Relaxed structures from a DFT study of a vacancy of S beside a vacancy of S in the same plane in free-standing monolayer 2H-WS2

They can include metastable forms and reference structures, such as a clean host or a free molecule. Learned potentials proposed many of the starting structures, and made any amorphous part.

A slab (S70W36, charge -2), relaxed in HSE06:
106
Lattice="18.9535 0 0 -9.4768 16.4142 0 0 0 19" pbc="T T F"
S -0.001 1.741 7.77
S -1.652 4.601 7.772
S 3.181 1.817 7.935
S 0.005 7.317 7.936
S -3.206 7.351 7.927
S -7.873 15.434 7.926
S 12.677 1.851 8.049
S 15.891 1.88 7.956
S 1.515 4.521 7.968
S 14.183 4.588 7.969
S 12.598 7.303 8.049
S -4.754 10.047 8.023
S -1.568 10.079 7.991
S -6.312 12.745 8.022
S 9.465 12.731 8.048
S -3.135 12.78 8.021
S 0.036 12.789 8.049
S -4.691 15.488 7.991
S -1.541 15.521 8.049
S 4.783 15.524 8.049
S 7.907 15.462 7.968
S 6.325 1.841 8.059
S 9.495 1.845 8.083
S 4.683 4.563 8.091
S 7.867 4.566 8.111
S 11.035 4.569 8.078
S 3.134 7.245 8.091
S 6.283 7.275 8.125
S 9.442 7.286 8.108
S 1.598 10.028 8.059
S 4.729 10.001 8.111
S 7.872 10.006 8.108
S 11.034 10.018 8.072
S 6.316 12.744 8.078
S 3.186 12.771 8.083
S 1.621 15.526 8.072
W -1.339 2.874 9.327
W 0.073 0.023 9.41
W 1.468 2.555 9.429
W -3.105 5.523 9.411
W -0.21 5.464 9.43
W 15.897 0.057 9.537
W 14.315 2.796 9.537
W -1.593 8.215 9.498
W -6.317 16.397 9.497
W 6.325 -0.001 9.588
W 9.505 0.014 9.624
W 12.697 0.035 9.613
W 4.69 2.712 9.592
W 7.893 2.732 9.643
W 11.096 2.749 9.628
W 3.039 5.401 9.613
W 12.651 5.483 9.593
W -4.739 8.215 9.566
W 1.535 8.176 9.593
W 11.047 8.205 9.637
W -6.316 10.944 9.601
W 0.003 10.949 9.589
W 3.153 10.941 9.643
W 9.47 10.937 9.636
W -3.154 10.951 9.568
W -7.89 13.674 9.565
W -4.729 13.678 9.568
W -1.561 13.688 9.594
W 1.606 13.696 9.624
W 4.77 13.707 9.628
W 7.916 13.686 9.593
W 6.265 5.448 9.67
W 9.466 5.465 9.661
W 4.691 8.173 9.67
W 7.871 8.192 9.676
W 6.306 10.937 9.661
S 16.116 2.01 10.991
S 1.213 4.346 11.024
S 3.021 1.772 11.075
S 12.757 1.876 11.143
S 14.366 4.606 11.072
S -3.104 7.249 11.067
S -0.113 7.2 11.076
S -4.718 10.026 11.137
S -1.586 10.004 11.107
S -6.312 12.787 11.137
S -3.155 12.769 11.132
S -4.765 15.509 11.107
S -7.91 15.573 11.066
S 4.845 15.582 11.143
S 8.014 15.611 11.071
S 6.275 1.806 11.163
S 9.506 1.83 11.186
S 4.623 4.506 11.184
S 7.872 4.541 11.215
S 11.099 4.564 11.188
S 3.055 7.221 11.184
S 6.273 7.269 11.23
S 9.477 7.29 11.216
S 12.668 7.297 11.159
S 1.543 10.002 11.164
S 4.71 10.018 11.214
S 7.893 10.035 11.215
S 11.07 10.039 11.183
S 0.007 12.768 11.158
S 3.18 12.789 11.186
S 6.343 12.802 11.187
S 9.494 12.794 11.158
S -1.574 15.507 11.157
S 1.63 15.531 11.173

A slab (S70W36, charge -2, net moment 2 μB), relaxed in HSE06:
106
Lattice="18.9535 0 0 -9.4768 16.4142 0 0 0 19" pbc="T T F"
S -0.019 1.793 7.807
S -1.614 4.561 7.807
S 3.163 1.829 7.943
S 15.851 1.857 7.946
S 1.602 4.571 7.886
S -3.181 7.328 7.929
S 0.008 7.298 7.942
S -7.879 15.467 7.929
S 6.324 1.834 8.039
S 12.657 1.834 8.04
S 4.731 4.566 8.045
S 14.183 4.562 7.955
S 3.162 7.285 8.045
S 12.614 7.296 8.03
S -4.745 10.04 8.017
S -1.571 10.05 8.002
S 1.592 10.032 8.039
S 9.467 12.747 8.029
S -6.314 12.756 8.017
S -3.145 12.774 8.025
S 0.019 12.779 8.047
S -4.717 15.5 8.003
S -1.56 15.512 8.047
S 4.759 15.516 8.04
S 7.883 15.474 7.954
S 9.486 1.833 8.067
S 7.888 4.562 8.079
S 11.044 4.56 8.057
S 6.307 7.289 8.083
S 9.46 7.289 8.077
S 4.736 10.022 8.078
S 7.883 10.019 8.076
S 11.045 10.024 8.051
S 3.171 12.771 8.067
S 6.312 12.756 8.056
S 1.599 15.514 8.063
W 0.01 0.024 9.413
W -1.435 2.821 9.387
W 1.46 2.751 9.395
W -0.045 5.361 9.393
W -3.133 5.466 9.414
W 3.129 0.004 9.507
W 15.863 0.049 9.538
W 14.291 2.77 9.538
W -1.59 8.179 9.506
W 6.313 0.004 9.586
W 9.49 0.006 9.616
W 12.672 0.021 9.605
W 4.702 2.731 9.566
W 7.891 2.732 9.622
W 11.082 2.742 9.613
W 3.101 5.438 9.57
W 6.293 5.461 9.631
W 9.477 5.466 9.633
W 12.656 5.47 9.578
W -4.73 8.2 9.553
W 1.558 8.179 9.565
W 4.717 8.191 9.63
W 7.886 8.201 9.64
W 11.056 8.204 9.612
W -6.315 10.944 9.588
W -3.155 10.94 9.57
W 0.002 10.937 9.585
W 3.153 10.939 9.621
W 6.314 10.946 9.632
W 9.475 10.944 9.611
W -7.899 13.689 9.553
W -4.738 13.683 9.571
W -1.574 13.682 9.596
W 1.592 13.687 9.616
W 4.757 13.698 9.613
W 7.906 13.696 9.576
S 2.995 1.842 11.029
S 16.034 1.962 11.04
S -0.065 7.145 11.028
S 6.27 1.82 11.149
S 12.725 1.859 11.138
S 1.362 4.434 11.063
S 4.665 4.528 11.149
S 14.344 4.578 11.078
S -3.115 7.214 11.057
S 3.095 7.248 11.148
S 12.67 7.289 11.139
S -4.722 10.014 11.129
S -1.582 9.981 11.105
S 1.552 9.992 11.149
S -6.325 12.789 11.129
S -3.165 12.763 11.136
S 9.488 12.799 11.138
S -4.782 15.524 11.106
S -7.945 15.58 11.057
S 4.815 15.562 11.137
S 7.978 15.604 11.076
S 9.493 1.829 11.173
S 7.884 4.549 11.185
S 11.097 4.562 11.168
S 6.293 7.281 11.193
S 9.485 7.293 11.186
S 4.723 10.025 11.185
S 7.9 10.039 11.186
S 11.068 10.038 11.161
S -0.001 12.757 11.155
S 3.172 12.778 11.172
S 6.341 12.801 11.167
S -1.588 15.506 11.155
S 1.609 15.519 11.168

A slab (S70W36, charge -2), relaxed in HSE06:
106
Lattice="18.9535 0 0 -9.4768 16.4142 0 0 0 19" pbc="T T F"
S -0.025 1.845 7.811
S -1.572 4.524 7.813
S 1.652 4.604 7.836
S 3.164 1.841 7.931
S 15.808 1.83 7.907
S 0.017 7.295 7.929
S 6.326 1.831 8.025
S 12.635 1.824 8.022
S 4.764 4.576 8.016
S 14.218 4.566 7.979
S -3.167 7.259 7.975
S 3.186 7.31 8.016
S -4.744 10.021 8.04
S -1.58 10.029 8.01
S 1.59 10.036 8.024
S -6.328 12.766 8.04
S -3.163 12.765 8.035
S 0.002 12.768 8.039
S -7.931 15.511 7.973
S -4.742 15.503 8.011
S -1.578 15.504 8.04
S 1.579 15.502 8.044
S 4.737 15.5 8.021
S 7.902 15.498 7.976
S 9.48 1.829 8.053
S 7.909 4.567 8.066
S 11.063 4.564 8.058
S 6.332 7.303 8.068
S 9.481 7.297 8.08
S 12.632 7.29 8.051
S 4.751 10.037 8.065
S 7.901 10.033 8.08
S 11.054 10.029 8.07
S 3.165 12.767 8.053
S 6.325 12.769 8.057
S 9.472 12.764 8.05
W -1.574 2.734 9.398
W 1.489 2.823 9.352
W 0.028 5.357 9.353
W 3.113 0.029 9.515
W 15.821 0.039 9.533
W -0.058 0.113 9.458
W 4.711 2.743 9.545
W 14.265 2.739 9.534
W -3.084 5.364 9.461
W 3.137 5.46 9.535
W -1.576 8.154 9.515
W 1.573 8.182 9.545
W 6.303 0.008 9.58
W 9.477 0.001 9.602
W 12.65 0.008 9.587
W 7.891 2.734 9.608
W 11.075 2.735 9.604
W 6.314 5.471 9.612
W 9.491 5.467 9.629
W 12.671 5.46 9.594
W -4.717 8.177 9.578
W 4.736 8.204 9.611
W 7.902 8.209 9.637
W 11.069 8.203 9.627
W -6.311 10.946 9.609
W -3.155 10.929 9.584
W 0 10.927 9.58
W 3.155 10.939 9.607
W 6.322 10.956 9.628
W 9.481 10.955 9.626
W -7.912 13.71 9.577
W -4.748 13.689 9.584
W -1.584 13.676 9.594
W 1.58 13.679 9.602
W 4.747 13.694 9.603
W 7.905 13.713 9.593
S 2.99 1.886 11.007
S -0.03 7.123 11.009
S 6.267 1.829 11.136
S 12.699 1.837 11.13
S 15.955 1.914 11.075
S 1.432 4.477 11.055
S 4.685 4.542 11.124
S 14.345 4.528 11.101
S -3.09 7.166 11.067
S 3.117 7.259 11.124
S -4.715 10.004 11.147
S -1.573 9.965 11.11
S 1.559 9.986 11.136
S -0.006 12.75 11.147
S -6.329 12.799 11.147
S -3.168 12.761 11.143
S -4.794 15.541 11.11
S -1.598 15.505 11.147
S 4.782 15.548 11.13
S -7.976 15.625 11.066
S 7.934 15.628 11.1
S 9.483 1.823 11.16
S 7.891 4.551 11.173
S 11.099 4.551 11.168
S 6.304 7.287 11.18
S 9.491 7.291 11.189
S 12.679 7.277 11.159
S 4.728 10.03 11.173
S 7.901 10.044 11.189
S 11.072 10.039 11.178
S 3.161 12.772 11.16
S 6.331 12.807 11.167
S 9.483 12.812 11.158
S 1.592 15.509 11.152

A slab (S70W36), relaxed in rev-vdW-DF2:
106
Lattice="19.0394 0 0 -9.5197 16.4886 0 0 0 19" pbc="T T F"
S -0.02 1.812 7.784
S -1.614 4.572 7.784
S 15.893 1.847 7.894
S 3.169 1.85 7.937
S 1.578 4.575 7.914
S -3.195 7.319 7.943
S 0.013 7.315 7.938
S -7.952 15.557 7.943
S 6.346 1.847 8.026
S 9.526 1.845 8.045
S 12.707 1.845 8.016
S 4.744 4.592 8.037
S 11.103 4.588 8.043
S 14.281 4.602 7.958
S 3.176 7.309 8.038
S 12.677 7.328 8.026
S -4.769 10.075 8.013
S -1.582 10.087 7.991
S 1.6 10.069 8.027
S 11.095 10.07 8.044
S -6.353 12.818 8.013
S -3.168 12.827 8.011
S 0.015 12.831 8.025
S 3.188 12.823 8.046
S 6.352 12.818 8.044
S 9.512 12.811 8.027
S -4.749 15.572 7.991
S -1.574 15.582 8.025
S 1.603 15.582 8.036
S 4.779 15.578 8.017
S 7.953 15.563 7.958
S 7.924 4.588 8.062
S 6.338 7.324 8.07
S 9.507 7.326 8.064
S 4.762 10.065 8.063
S 7.925 10.067 8.065
W 1.472 2.704 9.427
W -1.514 2.79 9.353
W -0.096 5.419 9.427
W 3.141 0.018 9.519
W 0.008 0.087 9.459
W 15.929 0.052 9.535
W 14.356 2.777 9.534
W -3.094 5.459 9.459
W -1.587 8.208 9.519
W 6.338 0.006 9.586
W 9.531 0.007 9.608
W 12.727 0.019 9.595
W 4.72 2.747 9.579
W 7.926 2.748 9.62
W 11.132 2.756 9.61
W 3.11 5.46 9.588
W 6.322 5.487 9.635
W 9.523 5.493 9.635
W 12.722 5.496 9.591
W -4.749 8.228 9.574
W 1.566 8.21 9.58
W 4.74 8.228 9.636
W 7.925 8.24 9.646
W 11.109 8.241 9.623
W -6.345 10.993 9.6
W -3.171 10.985 9.578
W 0.001 10.982 9.586
W 3.17 10.986 9.621
W 6.346 10.996 9.636
W 9.519 10.996 9.623
W -4.766 13.746 9.578
W -1.584 13.742 9.592
W 1.598 13.747 9.609
W -7.942 13.758 9.575
W 4.779 13.759 9.611
W 7.947 13.766 9.592
S 3.028 1.84 11.076
S 12.778 1.864 11.149
S 16.082 1.957 11.052
S 1.355 4.446 11.06
S 14.414 4.583 11.104
S -3.116 7.242 11.089
S -0.066 7.199 11.077
S -1.588 10.027 11.131
S -4.803 15.596 11.131
S 4.83 15.631 11.15
S -7.979 15.665 11.09
S 8.003 15.687 11.104
S 6.304 1.829 11.168
S 9.535 1.836 11.185
S 4.691 4.554 11.178
S 7.922 4.571 11.205
S 11.147 4.58 11.188
S 3.116 7.281 11.178
S 6.325 7.316 11.216
S 9.528 7.325 11.211
S 12.725 7.319 11.173
S 1.562 10.041 11.169
S -4.743 10.059 11.158
S 4.747 10.071 11.206
S 7.935 10.085 11.211
S 11.118 10.083 11.191
S -6.353 12.848 11.159
S -3.179 12.821 11.154
S -0.001 12.816 11.168
S 3.184 12.836 11.186
S 6.367 12.86 11.189
S 9.528 12.857 11.174
S -1.595 15.576 11.167
S 1.615 15.589 11.175

A slab (S160W81), relaxed in r2SCAN+rVV10:
241
Lattice="28.5298 0 0 -14.2649 24.7075 0 0 0 19" pbc="T T F"
S -0.021 1.81 7.74
S -1.614 4.568 7.741
S 3.167 1.846 7.908
S 25.384 1.844 7.86
S 1.577 4.571 7.876
S 23.775 4.595 7.931
S -3.193 7.314 7.916
S 0.013 7.311 7.908
S -12.697 23.776 7.915
S 12.697 23.783 7.93
S 6.338 1.844 8.028
S 22.203 1.84 8.009
S 4.739 4.588 8.028
S 20.604 4.58 8.043
S 3.173 7.301 8.028
S 22.173 7.322 8.016
S -4.766 10.068 8.013
S -1.583 10.08 7.984
S 1.596 10.058 8.028
S -3.17 12.82 8.037
S 0.01 12.817 8.047
S -11.098 21.037 8.013
S -7.918 21.043 8.036
S 11.099 21.044 8.043
S 14.258 21.032 8.015
S -9.497 23.787 7.983
S -6.33 23.798 8.047
S 9.525 23.799 8.009
S 9.509 1.842 8.085
S 12.682 1.839 8.108
S 15.854 1.837 8.106
S 19.028 1.837 8.075
S 7.915 4.585 8.089
S 11.089 4.582 8.117
S 14.261 4.58 8.12
S 17.434 4.579 8.098
S 6.334 7.317 8.092
S 9.502 7.321 8.125
S 12.672 7.321 8.132
S 15.841 7.32 8.117
S 19.009 7.319 8.079
S 4.758 10.052 8.088
S 7.921 10.059 8.125
S 11.087 10.061 8.137
S 14.254 10.062 8.129
S 17.423 10.062 8.103
S 20.592 10.066 8.063
S -6.347 12.812 8.057
S 3.18 12.805 8.085
S 6.343 12.803 8.117
S 9.506 12.804 8.132
S 12.671 12.804 8.129
S 15.839 12.805 8.112
S 19.01 12.808 8.085
S 11.09 15.549 8.117
S 14.256 15.548 8.103
S 17.427 15.55 8.085
S -7.929 15.554 8.07
S -4.754 15.56 8.062
S -1.577 15.563 8.066
S 1.597 15.559 8.086
S 4.764 15.554 8.108
S 7.927 15.551 8.12
S -9.513 18.296 8.057
S -6.336 18.301 8.062
S -3.162 18.307 8.073
S 0.011 18.308 8.088
S 3.181 18.305 8.101
S 6.348 18.302 8.105
S 9.512 18.299 8.097
S 12.673 18.293 8.079
S 15.843 18.291 8.062
S -4.745 21.051 8.066
S -1.574 21.054 8.088
S 1.596 21.053 8.099
S 4.765 21.052 8.094
S 7.934 21.051 8.075
S -3.162 23.801 8.086
S 0.008 23.801 8.102
S 3.179 23.799 8.094
S 6.351 23.799 8.063
W -1.51 2.788 9.296
W 0.006 0.092 9.41
W 1.464 2.701 9.373
W -0.099 5.408 9.373
W -3.087 5.45 9.41
W 3.131 0.021 9.483
W 25.431 0.059 9.498
W 23.862 2.777 9.499
W -4.739 8.212 9.548
W -1.586 8.191 9.484
W -12.692 21.988 9.547
W 6.316 0.008 9.578
W 9.498 0.003 9.634
W 19.047 0.012 9.639
W 22.236 0.026 9.586
W 4.701 2.744 9.553
W 7.895 2.743 9.63
W 20.648 2.756 9.605
W 3.095 5.447 9.556
W 6.298 5.476 9.635
W 19.044 5.489 9.638
W 22.231 5.49 9.566
W 1.557 8.19 9.553
W 4.722 8.207 9.635
W 20.619 8.229 9.616
W -6.331 10.969 9.607
W -3.166 10.962 9.57
W -0.005 10.957 9.578
W 3.153 10.957 9.63
W 19.025 10.977 9.647
W -7.922 13.723 9.633
W -4.752 13.719 9.613
W -1.584 13.716 9.61
W 1.582 13.715 9.634
W -9.511 16.476 9.633
W -6.34 16.472 9.626
W -3.168 16.469 9.629
W 0.003 16.468 9.642
W 15.849 16.478 9.647
W -11.1 19.231 9.606
W -7.93 19.223 9.613
W -4.756 19.22 9.629
W -1.582 19.219 9.645
W 11.105 19.239 9.637
W 14.266 19.233 9.616
W -9.524 21.975 9.57
W -6.349 21.969 9.61
W -3.172 21.966 9.642
W 6.364 21.98 9.639
W 9.54 21.994 9.604
W 12.7 21.998 9.565
W 12.68 0.003 9.661
W 15.863 0.005 9.663
W 11.084 2.745 9.667
W 14.269 2.746 9.675
W 17.456 2.749 9.656
W 9.489 5.484 9.675
W 12.674 5.488 9.688
W 15.858 5.489 9.676
W 7.903 8.223 9.679
W 11.084 8.23 9.696
W 14.263 8.232 9.691
W 17.442 8.232 9.664
W 6.324 10.966 9.675
W 9.499 10.974 9.696
W 12.675 10.978 9.697
W 15.85 10.979 9.679
W 4.749 13.717 9.667
W 7.919 13.723 9.687
W 11.091 13.727 9.691
W 14.263 13.728 9.679
W 17.435 13.727 9.657
W 3.173 16.47 9.661
W 6.343 16.475 9.675
W 9.512 16.48 9.675
W 12.68 16.48 9.664
W 1.592 19.22 9.659
W 4.766 19.225 9.663
W 7.938 19.233 9.655
W 0.006 21.967 9.659
W 3.185 21.971 9.658
S 3.003 1.84 11.024
S 25.593 1.965 10.997
S 1.331 4.429 11.003
S -3.106 7.219 11.039
S -0.075 7.171 11.025
S -12.736 23.899 11.039
S 6.262 1.826 11.148
S 22.303 1.872 11.12
S 4.656 4.539 11.147
S 23.929 4.577 11.055
S 3.089 7.253 11.147
S 22.241 7.302 11.141
S -4.726 10.024 11.137
S -1.588 9.991 11.101
S 1.543 10.001 11.148
S -11.117 21.094 11.136
S 14.274 21.101 11.141
S -9.577 23.827 11.101
S 9.603 23.87 11.12
S 12.758 23.925 11.054
S 9.473 1.825 11.205
S 12.673 1.827 11.23
S 15.872 1.834 11.227
S 19.077 1.845 11.194
S 7.874 4.557 11.209
S 11.075 4.566 11.239
S 14.272 4.571 11.242
S 17.47 4.576 11.219
S 20.677 4.578 11.166
S 6.288 7.291 11.214
S 9.484 7.306 11.247
S 15.866 7.317 11.24
S 19.055 7.315 11.202
S 4.713 10.031 11.209
S 7.899 10.051 11.247
S 17.454 10.063 11.226
S 20.633 10.053 11.186
S -6.325 12.794 11.179
S -3.165 12.777 11.158
S -0.013 12.771 11.167
S 3.147 12.783 11.205
S 6.322 12.799 11.239
S 15.859 12.817 11.234
S 19.034 12.81 11.208
S -4.754 15.546 11.184
S -1.589 15.538 11.188
S 1.577 15.541 11.207
S -7.921 15.559 11.193
S 4.749 15.552 11.23
S 7.925 15.565 11.242
S 11.1 15.573 11.239
S 14.272 15.574 11.226
S 17.441 15.57 11.208
S -9.517 18.323 11.179
S -6.349 18.308 11.184
S -3.176 18.298 11.196
S -0.002 18.297 11.21
S 3.176 18.305 11.223
S 6.354 18.319 11.226
S 9.528 18.332 11.218
S 12.692 18.336 11.202
S 15.853 18.332 11.185
S -1.59 21.048 11.21
S -7.953 21.069 11.158
S -4.773 21.053 11.188
S 1.595 21.053 11.22
S 4.782 21.067 11.215
S 7.966 21.089 11.194
S 11.133 21.108 11.165
S -6.381 23.801 11.167
S -3.187 23.793 11.207
S 0.006 23.796 11.223
S 3.201 23.806 11.215
S 6.4 23.827 11.181
S 12.676 7.314 11.255
S 11.086 10.061 11.26
S 14.271 10.065 11.252
S 9.502 12.811 11.255
S 12.682 12.817 11.252

A slab (S70W36, charge -1, net moment 1 μB), relaxed in rev-vdW-DF2:
106
Lattice="19.0394 0 0 -9.5197 16.4886 0 0 0 19" pbc="T T F"
S -0.021 1.832 7.79
S -1.597 4.562 7.79
S 3.178 1.845 7.927
S 15.883 1.842 7.893
S 1.611 4.593 7.875
S 0.014 7.325 7.927
S 6.352 1.842 8.02
S 9.524 1.841 8.044
S 12.698 1.838 8.013
S 4.762 4.593 8.021
S 11.106 4.585 8.044
S 14.279 4.593 7.96
S -3.188 7.308 7.952
S 3.185 7.323 8.021
S 12.683 7.326 8.031
S -4.767 10.072 8.02
S -1.585 10.081 7.996
S 1.598 10.076 8.02
S -6.354 12.821 8.02
S -3.172 12.825 8.018
S 0.008 12.828 8.028
S 3.183 12.824 8.044
S 6.351 12.822 8.044
S 9.513 12.818 8.032
S -7.958 15.57 7.953
S -4.755 15.572 7.996
S -1.579 15.578 8.028
S 1.594 15.577 8.035
S 4.768 15.574 8.014
S 7.945 15.566 7.961
S 7.933 4.587 8.058
S 6.347 7.329 8.063
S 9.514 7.328 8.065
S 4.766 10.073 8.058
S 7.93 10.073 8.066
S 11.099 10.073 8.051
W -1.552 2.768 9.375
W 1.491 2.756 9.395
W -0.04 5.406 9.394
W 3.137 0.024 9.52
W 15.911 0.047 9.537
W -0.025 0.103 9.462
W 14.342 2.764 9.536
W -3.099 5.423 9.46
W -1.585 8.2 9.52
W 6.336 0.006 9.587
W 9.525 0.004 9.609
W 12.717 0.014 9.594
W 4.727 2.749 9.565
W 7.926 2.747 9.618
W 11.128 2.751 9.61
W 3.126 5.469 9.564
W 6.33 5.49 9.626
W 9.527 5.492 9.634
W 12.724 5.49 9.593
W -4.743 8.222 9.577
W 1.571 8.215 9.565
W 4.746 8.233 9.626
W 7.93 8.243 9.643
W 11.114 8.241 9.626
W -6.342 10.995 9.607
W -3.17 10.983 9.584
W 0 10.98 9.587
W 3.168 10.987 9.618
W 6.346 11.001 9.634
W 9.52 11.001 9.626
W -4.767 13.748 9.584
W -1.587 13.74 9.597
W 1.592 13.744 9.609
W -7.944 13.766 9.578
W 4.773 13.758 9.61
W 7.943 13.771 9.594
S 3.021 1.863 11.058
S 16.056 1.942 11.074
S 1.39 4.465 11.066
S 14.41 4.566 11.112
S -3.112 7.219 11.088
S -0.05 7.179 11.057
S -1.585 10.018 11.132
S -4.809 15.603 11.132
S -7.996 15.681 11.089
S 7.986 15.693 11.113
S 6.301 1.832 11.165
S 9.531 1.834 11.185
S 12.767 1.856 11.151
S 4.696 4.557 11.162
S 7.923 4.571 11.2
S 11.147 4.576 11.188
S 3.121 7.284 11.162
S 6.327 7.317 11.208
S 9.53 7.325 11.21
S 12.731 7.314 11.175
S 1.563 10.036 11.165
S -4.74 10.054 11.164
S 4.747 10.072 11.2
S 7.935 10.087 11.21
S 11.119 10.084 11.195
S -3.181 12.82 11.161
S -0.004 12.812 11.17
S 3.18 12.833 11.185
S -6.356 12.853 11.164
S 6.363 12.862 11.189
S 9.526 12.864 11.176
S -1.599 15.576 11.17
S 1.607 15.585 11.176
S 4.817 15.626 11.151

A slab (S160W81, charge -1, net moment 1 μB), relaxed in r2SCAN+rVV10:
241
Lattice="28.5298 0 0 -14.2649 24.7075 0 0 0 19" pbc="T T F"
S -0.023 1.831 7.756
S -1.597 4.557 7.755
S 1.608 4.587 7.844
S 3.176 1.841 7.903
S 25.376 1.84 7.866
S 23.773 4.587 7.938
S -3.185 7.302 7.931
S 0.012 7.318 7.904
S -12.704 23.79 7.933
S 12.69 23.788 7.94
S 6.344 1.838 8.022
S 22.194 1.834 8.008
S 4.756 4.587 8.009
S 20.605 4.577 8.045
S 3.181 7.314 8.009
S 22.18 7.318 8.026
S -4.761 10.062 8.027
S -1.585 10.073 7.994
S 1.594 10.065 8.022
S -11.102 21.045 8.027
S 11.097 21.048 8.046
S 14.257 21.041 8.027
S -9.503 23.789 7.994
S 9.516 23.795 8.009
S 9.512 1.836 8.08
S 12.682 1.835 8.102
S 15.852 1.834 8.1
S 19.023 1.833 8.071
S 7.923 4.581 8.075
S 11.094 4.579 8.106
S 14.265 4.578 8.111
S 17.436 4.577 8.094
S 6.341 7.321 8.073
S 9.508 7.322 8.109
S 12.677 7.321 8.12
S 15.847 7.32 8.111
S 19.015 7.318 8.081
S 4.759 10.061 8.075
S 7.925 10.064 8.109
S 11.092 10.065 8.124
S 14.261 10.065 8.122
S 17.43 10.064 8.105
S 20.599 10.064 8.073
S -6.343 12.809 8.072
S -3.171 12.815 8.051
S 0.006 12.817 8.052
S 3.176 12.809 8.08
S 6.343 12.808 8.106
S 9.509 12.809 8.121
S 12.677 12.809 8.122
S 15.845 12.809 8.113
S 19.015 12.809 8.095
S -7.928 15.555 8.085
S -4.755 15.558 8.077
S -1.581 15.561 8.076
S 1.591 15.559 8.087
S 4.76 15.556 8.103
S 7.927 15.556 8.112
S 11.093 15.555 8.112
S 14.26 15.554 8.105
S 17.43 15.554 8.095
S -9.514 18.3 8.072
S -6.339 18.301 8.077
S -3.166 18.304 8.084
S 0.005 18.305 8.092
S 3.175 18.303 8.099
S 6.345 18.303 8.1
S 9.512 18.303 8.095
S 12.676 18.3 8.082
S 15.845 18.299 8.073
S -7.922 21.044 8.051
S -4.749 21.048 8.076
S -1.58 21.05 8.092
S 1.59 21.05 8.098
S 4.759 21.048 8.091
S 7.93 21.049 8.072
S -6.332 23.794 8.052
S -3.165 23.796 8.087
S 0.004 23.796 8.099
S 3.173 23.795 8.09
S 6.343 23.794 8.06
W -1.547 2.769 9.327
W 1.484 2.753 9.35
W -0.042 5.394 9.349
W -0.026 0.108 9.421
W -3.093 5.414 9.419
W 3.126 0.028 9.492
W 25.412 0.054 9.505
W 4.71 2.747 9.54
W 23.846 2.764 9.504
W 3.114 5.457 9.533
W -1.583 8.183 9.492
W 1.564 8.195 9.54
W 6.317 0.009 9.582
W 9.499 0.002 9.635
W 19.04 0.007 9.635
W 22.224 0.02 9.586
W 7.9 2.743 9.622
W 20.641 2.75 9.604
W 6.309 5.48 9.617
W 19.043 5.485 9.638
W 22.231 5.481 9.571
W -4.733 8.203 9.557
W 4.73 8.213 9.617
W 20.622 8.224 9.623
W -6.326 10.965 9.62
W -3.163 10.957 9.584
W -0.003 10.956 9.582
W 3.155 10.96 9.622
W -7.92 13.722 9.646
W -4.75 13.717 9.628
W -1.584 13.714 9.62
W 1.581 13.715 9.635
W -9.511 16.478 9.647
W -6.34 16.472 9.642
W -3.169 16.468 9.641
W 0.001 16.467 9.647
W -11.102 19.238 9.62
W -7.931 19.226 9.628
W -4.758 19.219 9.641
W 11.102 19.241 9.638
W 14.264 19.239 9.624
W -12.697 21.999 9.559
W -9.527 21.98 9.584
W -6.35 21.969 9.62
W -3.173 21.965 9.647
W 6.356 21.976 9.636
W 9.532 21.992 9.605
W 12.693 22.004 9.573
W 12.679 0.001 9.659
W 15.858 0.003 9.659
W 11.086 2.744 9.659
W 14.268 2.745 9.667
W 17.452 2.746 9.651
W 9.494 5.485 9.66
W 12.677 5.487 9.676
W 15.859 5.488 9.669
W 7.908 8.226 9.661
W 11.087 8.231 9.681
W 14.266 8.233 9.681
W 17.445 8.23 9.663
W 6.327 10.97 9.661
W 9.502 10.977 9.682
W 12.678 10.98 9.686
W 15.853 10.98 9.676
W 19.029 10.976 9.654
W 4.749 13.719 9.659
W 7.921 13.725 9.676
W 11.093 13.729 9.682
W 14.265 13.731 9.677
W 17.437 13.728 9.664
W 3.17 16.47 9.659
W 6.341 16.475 9.668
W 9.512 16.481 9.67
W 12.68 16.484 9.664
W 15.849 16.483 9.654
W -1.585 19.217 9.652
W 1.588 19.218 9.659
W 4.762 19.223 9.659
W 7.934 19.232 9.652
W 0.003 21.964 9.659
W 3.179 21.968 9.655
S 3.001 1.865 11.013
S 25.564 1.95 11.025
S 1.373 4.451 11.013
S -3.1 7.195 11.046
S -0.055 7.153 11.011
S -12.752 23.917 11.047
S 6.265 1.833 11.144
S 22.288 1.862 11.123
S 4.668 4.546 11.129
S 23.921 4.559 11.069
S 3.101 7.259 11.129
S 22.244 7.294 11.148
S -4.721 10.014 11.149
S -1.581 9.982 11.109
S 1.55 9.998 11.144
S -11.122 21.103 11.15
S 14.269 21.108 11.15
S -9.579 23.838 11.109
S 9.586 23.863 11.123
S 12.74 23.93 11.07
S 9.476 1.828 11.2
S 12.673 1.828 11.223
S 15.868 1.832 11.221
S 19.068 1.84 11.191
S 7.88 4.561 11.195
S 11.077 4.568 11.227
S 14.271 4.571 11.233
S 17.466 4.573 11.215
S 20.672 4.572 11.167
S 6.295 7.295 11.196
S 9.487 7.308 11.23
S 12.676 7.314 11.242
S 15.865 7.315 11.233
S 19.054 7.31 11.204
S 4.72 10.033 11.195
S 20.634 10.048 11.194
S 7.903 10.052 11.23
S 11.087 10.061 11.245
S 14.27 10.064 11.244
S 17.453 10.061 11.226
S -6.324 12.79 11.193
S -3.161 12.773 11.171
S -0.009 12.769 11.173
S 3.151 12.782 11.2
S 6.325 12.8 11.228
S 9.503 12.811 11.242
S 12.681 12.817 11.244
S 15.858 12.816 11.234
S 19.033 12.808 11.217
S -4.753 15.544 11.198
S -1.587 15.536 11.197
S 1.579 15.54 11.209
S -7.922 15.558 11.206
S 4.75 15.551 11.224
S 7.924 15.564 11.233
S 11.098 15.573 11.234
S 14.269 15.575 11.227
S 17.439 15.57 11.217
S -9.52 18.327 11.193
S -6.349 18.31 11.199
S -3.176 18.298 11.206
S -0.002 18.296 11.214
S 3.174 18.303 11.221
S 6.351 18.317 11.222
S 9.524 18.331 11.215
S 12.688 18.337 11.205
S 15.849 18.336 11.195
S -1.59 21.048 11.214
S -7.954 21.074 11.171
S -4.773 21.055 11.197
S 1.592 21.051 11.219
S 4.776 21.063 11.212
S 7.958 21.085 11.192
S 11.125 21.109 11.168
S -6.381 23.805 11.173
S -3.187 23.795 11.208
S 0.003 23.795 11.221
S 3.194 23.802 11.212
S 6.389 23.821 11.179
